Relaxed structures: Cmcm TaB(010) on Fm-3m CaO(100)

9 cells of TaB(010) on 8 of CaO(100), with [100] along [001]; the film is strained by +1.4% and −2.4% in the plane and +0.4% along its normal. The learned potential PET-MAD placed the film on the substrate, for up to three pairs of terminations. DFT then relaxed up to 6 Å on each side of the interface, with the rest of the substrate held and the rest of the film rigid, and the same atoms of each slab alone.

The interface (54 B, 64 Ca, 64 O and 54 Ta atoms), relaxed in r2SCAN+rVV10:
236
Lattice="6.7783 6.7783 0 -6.7783 6.7783 0 0 0 44.8" pbc="T T F"
O -0.001 3.386 6.889
Ca -1.694 5.081 6.858
Ca 1.696 5.081 6.858
O -3.39 6.775 6.889
O -0.001 6.775 6.889
O 3.389 6.775 6.889
Ca -5.083 8.47 6.858
Ca -1.694 8.47 6.858
Ca 1.696 8.47 6.858
Ca 5.085 8.47 6.858
O -3.39 10.165 6.889
O -0.001 10.165 6.889
O 3.389 10.165 6.889
Ca -1.694 11.859 6.858
Ca 1.696 11.859 6.858
O -0.001 13.554 6.889
O -1.695 1.694 9.234
O 1.694 1.694 9.234
Ca -3.388 3.388 9.224
Ca 0.001 3.388 9.224
O -5.085 5.084 9.234
O -1.695 5.084 9.234
O 1.694 5.084 9.234
O 5.083 5.084 9.234
Ca -6.778 6.777 9.224
Ca -3.389 6.777 9.224
Ca 0.001 6.777 9.224
Ca 3.39 6.777 9.224
O -1.695 8.473 9.234
O 1.694 8.473 9.234
Ca -3.388 10.166 9.224
Ca 0.001 10.166 9.224
O 0 0 11.616
Ca -1.695 1.695 11.616
Ca 1.695 1.695 11.616
O -3.389 3.389 11.616
O 0 3.389 11.616
O 3.389 3.389 11.616
Ca -5.084 5.084 11.616
Ca -1.695 5.084 11.616
Ca 1.695 5.084 11.616
Ca 5.084 5.084 11.616
O -3.389 6.778 11.616
O 0 6.778 11.616
O 3.389 6.778 11.616
Ca -1.695 8.473 11.616
Ca 1.695 8.473 11.616
O 0 10.168 11.616
Ca 0 0 14.012
O -1.695 1.695 14.012
O 1.695 1.695 14.012
Ca -3.389 3.389 14.012
Ca 0 3.389 14.012
Ca 3.389 3.389 14.012
O -5.084 5.084 14.012
O -1.695 5.084 14.012
O 1.695 5.084 14.012
O 5.084 5.084 14.012
Ca -3.389 6.778 14.012
Ca 0 6.778 14.012
Ca 3.389 6.778 14.012
O -1.695 8.473 14.012
O 1.695 8.473 14.012
Ca 0 10.168 14.012
O 0 0 16.409
Ca -1.695 1.695 16.409
Ca 1.695 1.695 16.409
O -3.389 3.389 16.409
O 0 3.389 16.409
O 3.389 3.389 16.409
Ca -5.084 5.084 16.409
Ca -1.695 5.084 16.409
Ca 1.695 5.084 16.409
Ca 5.084 5.084 16.409
O -3.389 6.778 16.409
O 0 6.778 16.409
O 3.389 6.778 16.409
Ca -1.695 8.473 16.409
Ca 1.695 8.473 16.409
O 0 10.168 16.409
Ca 0 0 18.805
O -1.695 1.695 18.805
O 1.695 1.695 18.805
Ca -3.389 3.389 18.805
Ca 0 3.389 18.805
Ca 3.389 3.389 18.805
O -5.084 5.084 18.805
O -1.695 5.084 18.805
O 1.695 5.084 18.805
O 5.084 5.084 18.805
Ca -3.389 6.778 18.805
Ca 0 6.778 18.805
Ca 3.389 6.778 18.805
O -1.695 8.473 18.805
O 1.695 8.473 18.805
Ca 0 10.168 18.805
O -3.41 6.777 21.147
O 0.026 6.777 21.148
Ca -1.692 1.708 21.174
O -0.018 3.353 21.205
O 3.412 3.424 21.205
Ca -5.082 5.092 21.197
Ca -1.692 5.099 21.175
Ca 1.699 5.092 21.197
Ca -5.082 8.463 21.197
Ca -1.693 8.456 21.175
Ca 1.699 8.462 21.197
O 3.412 10.131 21.205
O -0.017 10.201 21.203
Ca -1.692 11.847 21.173
O 3.471 6.777 21.317
O 6.702 6.777 21.316
O -5.08 5.095 23.446
O -1.69 5.114 23.402
O 1.702 5.096 23.447
O -1.69 8.438 23.401
O -5.081 8.457 23.445
O 1.702 8.457 23.448
Ca -3.447 3.506 23.621
Ca 0.07 3.507 23.62
Ca -3.341 6.777 23.619
Ca -0.042 6.776 23.619
Ca -3.45 10.048 23.623
Ca 0.07 10.046 23.615
Ca -6.579 6.777 23.778
Ca 3.197 6.777 23.782
O -1.684 1.952 24.195
O -1.681 11.59 24.198
Ta -1.673 2.167 26.132
Ta -1.677 11.368 26.133
B -1.676 4.494 26.433
B -1.67 9.038 26.432
B 0.596 2.233 26.475
B 2.836 4.521 26.477
B -3.94 6.766 26.544
B 0.595 6.765 26.543
B 5.105 6.767 26.52
B 2.836 9.013 26.487
B 0.596 11.298 26.486
Ta -3.923 4.489 26.968
Ta 0.575 4.493 26.972
Ta -6.209 6.767 27.047
Ta -1.673 6.766 26.958
Ta 2.864 6.765 27.049
Ta -3.92 9.039 26.974
Ta 0.577 9.042 26.963
Ta 0.57 2.248 28.837
Ta -1.668 4.485 28.821
Ta 2.864 4.505 28.838
Ta 5.106 6.766 28.832
Ta -1.676 9.046 28.82
Ta 2.868 9.022 28.847
Ta 0.566 11.287 28.847
Ta -3.932 6.769 28.874
Ta 0.588 6.762 28.874
B -3.936 4.508 29.515
B 0.593 4.502 29.515
B -6.197 6.769 29.533
B -1.672 6.766 29.515
B 2.853 6.762 29.534
B -3.937 9.03 29.515
B 0.592 9.023 29.515
B -1.668 2.242 29.649
B -1.676 11.29 29.649
B -0.551 1.12 30.649
B 1.717 3.376 30.615
B -5.067 5.63 30.637
B -0.549 5.627 30.631
B 3.986 5.632 30.649
B -2.794 7.904 30.631
B 1.724 7.9 30.637
B -2.789 3.368 30.653
B -0.555 10.163 30.652
Ta -0.536 3.383 31.389
Ta -2.797 5.63 31.362
Ta 1.72 5.635 31.362
Ta -5.064 7.896 31.361
Ta -0.546 7.901 31.362
Ta 3.972 7.886 31.385
Ta -2.807 10.148 31.389
Ta 1.717 10.155 31.355
Ta -0.537 12.423 31.385
Ta -0.542 1.117 33.18
Ta -2.802 3.376 33.18
Ta 1.717 3.376 33.18
Ta -5.061 5.636 33.18
Ta -0.542 5.636 33.18
Ta 3.977 5.636 33.18
Ta -2.802 7.895 33.18
Ta 1.717 7.895 33.18
Ta -0.542 10.155 33.18
B -0.542 3.376 33.893
B -2.801 5.635 33.893
B 1.718 5.635 33.893
B -5.06 7.895 33.893
B -0.541 7.895 33.893
B 3.977 7.895 33.893
B -2.801 10.154 33.893
B 1.718 10.154 33.893
B -0.541 12.414 33.893
B 0.588 2.247 34.992
B -1.671 4.506 34.992
B 2.848 4.506 34.992
B -3.931 6.765 34.992
B 0.588 6.765 34.992
B 5.107 6.765 34.992
B -1.671 9.025 34.992
B 2.848 9.025 34.992
B 0.588 11.284 34.992
Ta -1.67 2.245 35.668
Ta -3.93 4.505 35.668
Ta 0.589 4.505 35.668
Ta -6.189 6.764 35.668
Ta -1.67 6.764 35.668
Ta 2.849 6.764 35.668
Ta -3.93 9.024 35.668
Ta 0.589 9.024 35.668
Ta -1.67 11.283 35.668
Ta 0.591 2.246 37.572
Ta -1.669 4.505 37.572
Ta 2.85 4.505 37.572
Ta -3.928 6.765 37.572
Ta 0.591 6.765 37.572
Ta 5.11 6.765 37.572
Ta -1.669 9.024 37.572
Ta 2.85 9.024 37.572
Ta 0.591 11.284 37.572
B -1.668 2.246 37.949
B -3.928 4.505 37.949
B 0.591 4.505 37.949
B -6.187 6.765 37.949
B -1.668 6.765 37.949
B 2.851 6.765 37.949
B -3.928 9.024 37.949
B 0.591 9.024 37.949
B -1.668 11.284 37.949

The strained slab of Cmcm TaB(010) alone (54 B and 54 Ta atoms), relaxed in r2SCAN+rVV10:
108
Lattice="6.7783 6.7783 0 -6.7783 6.7783 0 0 0 25.6" pbc="T T F"
B 0.591 2.244 7.038
B -1.668 4.504 7.038
B 2.851 4.504 7.038
B -3.927 6.763 7.038
B 0.592 6.763 7.038
B 5.11 6.763 7.038
B -1.668 9.022 7.038
B 2.851 9.023 7.038
B 0.592 11.282 7.038
Ta -1.668 2.244 7.476
Ta -3.927 4.503 7.476
Ta 0.591 4.503 7.476
Ta -6.187 6.763 7.476
Ta -1.668 6.763 7.476
Ta 2.851 6.763 7.476
Ta -3.927 9.022 7.476
Ta 0.591 9.022 7.476
Ta -1.668 11.282 7.476
Ta 0.591 2.244 9.398
Ta -1.668 4.504 9.398
Ta 2.851 4.504 9.398
Ta -3.928 6.763 9.398
Ta 0.591 6.763 9.398
Ta 5.11 6.763 9.398
Ta -1.668 9.023 9.398
Ta 2.851 9.023 9.398
Ta 0.591 11.282 9.398
B -1.668 2.244 10.057
B -3.928 4.503 10.057
B 0.591 4.503 10.057
B -6.187 6.763 10.057
B -1.668 6.763 10.057
B 2.851 6.763 10.057
B -3.928 9.022 10.057
B 0.591 9.022 10.057
B -1.668 11.282 10.057
B -0.538 1.114 11.183
B -2.798 3.374 11.183
B 1.721 3.374 11.183
B -5.057 5.633 11.183
B -0.538 5.633 11.183
B 3.981 5.633 11.183
B -2.798 7.893 11.183
B 1.721 7.893 11.183
B -0.538 10.152 11.183
Ta -0.538 3.374 11.903
Ta -2.798 5.633 11.903
Ta 1.721 5.633 11.903
Ta -5.057 7.893 11.903
Ta -0.538 7.893 11.903
Ta 3.981 7.893 11.903
Ta -2.798 10.152 11.903
Ta 1.721 10.152 11.903
Ta -0.538 12.412 11.903
Ta -0.538 1.114 13.711
Ta -2.798 3.374 13.711
Ta 1.721 3.374 13.711
Ta -5.057 5.633 13.711
Ta -0.539 5.633 13.711
Ta 3.98 5.633 13.711
Ta -2.798 7.893 13.711
Ta 1.721 7.893 13.711
Ta -0.539 10.152 13.711
B -0.538 3.373 14.424
B -2.797 5.633 14.424
B 1.722 5.633 14.424
B -5.057 7.892 14.424
B -0.538 7.892 14.424
B 3.981 7.892 14.424
B -2.797 10.152 14.424
B 1.722 10.152 14.424
B -0.538 12.411 14.424
B 0.592 2.244 15.523
B -1.668 4.503 15.523
B 2.851 4.503 15.523
B -3.927 6.763 15.523
B 0.592 6.763 15.523
B 5.111 6.763 15.523
B -1.668 9.022 15.523
B 2.851 9.022 15.523
B 0.592 11.282 15.523
Ta -1.667 2.243 16.199
Ta -3.926 4.502 16.199
Ta 0.593 4.502 16.199
Ta -6.186 6.762 16.199
Ta -1.667 6.762 16.199
Ta 2.852 6.762 16.199
Ta -3.926 9.021 16.199
Ta 0.593 9.021 16.199
Ta -1.667 11.28 16.199
Ta 0.595 2.243 18.102
Ta -1.665 4.503 18.102
Ta 2.854 4.503 18.102
Ta -3.924 6.762 18.102
Ta 0.595 6.762 18.102
Ta 5.113 6.762 18.102
Ta -1.665 9.022 18.102
Ta 2.854 9.022 18.102
Ta 0.594 11.281 18.102
B -1.665 2.243 18.48
B -3.924 4.503 18.48
B 0.595 4.503 18.48
B -6.184 6.762 18.48
B -1.665 6.762 18.48
B 2.854 6.762 18.48
B -3.924 9.022 18.48
B 0.595 9.022 18.48
B -1.665 11.281 18.48

The strained slab of Cmcm TaB(010) alone (54 B and 54 Ta atoms), relaxed in r2SCAN+rVV10:
108
Lattice="6.7783 6.7783 0 -6.7783 6.7783 0 0 0 25.6" pbc="T T F"
Ta -1.119 3.395 7.19
Ta -3.379 5.654 7.19
Ta 1.14 5.654 7.19
Ta -5.638 7.914 7.19
Ta -1.12 7.914 7.19
Ta 3.4 7.914 7.19
Ta -3.378 10.173 7.19
Ta 1.14 10.173 7.19
Ta -1.119 12.433 7.19
B -1.119 1.135 7.947
B -3.379 3.395 7.947
B 1.14 3.395 7.947
B -5.638 5.654 7.947
B -1.119 5.654 7.947
B 3.4 5.654 7.947
B -3.379 7.914 7.947
B 1.14 7.914 7.947
B -1.119 10.173 7.947
B -2.249 2.265 8.93
B -4.508 4.524 8.93
B 0.011 4.524 8.93
B -6.768 6.784 8.93
B -2.249 6.784 8.93
B 2.27 6.784 8.93
B -4.508 9.043 8.93
B 0.011 9.043 8.93
B -2.249 11.303 8.93
Ta 0.011 2.265 9.702
Ta -2.249 4.524 9.703
Ta 2.27 4.524 9.703
Ta -4.508 6.784 9.703
Ta 0.011 6.784 9.702
Ta 4.53 6.784 9.702
Ta -2.249 9.043 9.703
Ta 2.27 9.043 9.703
Ta 0.011 11.303 9.702
Ta -2.249 2.265 11.554
Ta -4.508 4.524 11.554
Ta 0.011 4.524 11.554
Ta -6.768 6.784 11.554
Ta -2.249 6.784 11.554
Ta 2.27 6.784 11.554
Ta -4.508 9.043 11.554
Ta 0.011 9.043 11.554
Ta -2.249 11.303 11.554
B 0.011 2.265 12.276
B -2.249 4.524 12.276
B 2.27 4.524 12.276
B -4.508 6.784 12.276
B 0.011 6.784 12.276
B 4.53 6.783 12.276
B -2.249 9.043 12.276
B 2.27 9.043 12.276
B 0.011 11.302 12.276
B -1.119 3.395 13.329
B -3.379 5.655 13.329
B 1.14 5.655 13.329
B -5.638 7.914 13.329
B -1.119 7.914 13.329
B 3.4 7.914 13.329
B -3.379 10.174 13.329
B 1.14 10.174 13.329
B -1.119 12.433 13.329
Ta -1.12 1.136 14.059
Ta -3.379 3.395 14.059
Ta 1.14 3.395 14.059
Ta -5.638 5.655 14.059
Ta -1.12 5.655 14.059
Ta 3.399 5.655 14.059
Ta -3.379 7.914 14.059
Ta 1.14 7.914 14.059
Ta -1.12 10.174 14.059
Ta -1.12 3.395 15.864
Ta -3.379 5.654 15.864
Ta 1.14 5.654 15.864
Ta -5.639 7.914 15.864
Ta -1.12 7.914 15.864
Ta 3.399 7.914 15.864
Ta -3.379 10.173 15.864
Ta 1.14 10.173 15.864
Ta -1.12 12.433 15.864
B -1.121 1.136 16.622
B -3.381 3.395 16.622
B 1.138 3.395 16.622
B -5.64 5.655 16.622
B -1.121 5.655 16.622
B 3.398 5.655 16.622
B -3.38 7.914 16.622
B 1.138 7.914 16.622
B -1.121 10.174 16.622
B 0.008 0.007 17.599
B -2.252 2.266 17.599
B 2.267 2.266 17.599
B -4.511 4.526 17.599
B 0.008 4.526 17.599
B 4.527 4.526 17.599
B -2.252 6.785 17.599
B 2.267 6.785 17.599
B 0.008 9.045 17.599
Ta 0.009 2.267 18.368
Ta -2.25 4.527 18.368
Ta 2.269 4.527 18.368
Ta -4.51 6.786 18.368
Ta 0.009 6.786 18.368
Ta 4.528 6.786 18.368
Ta -2.25 9.046 18.368
Ta 2.269 9.046 18.368
Ta 0.009 11.305 18.368
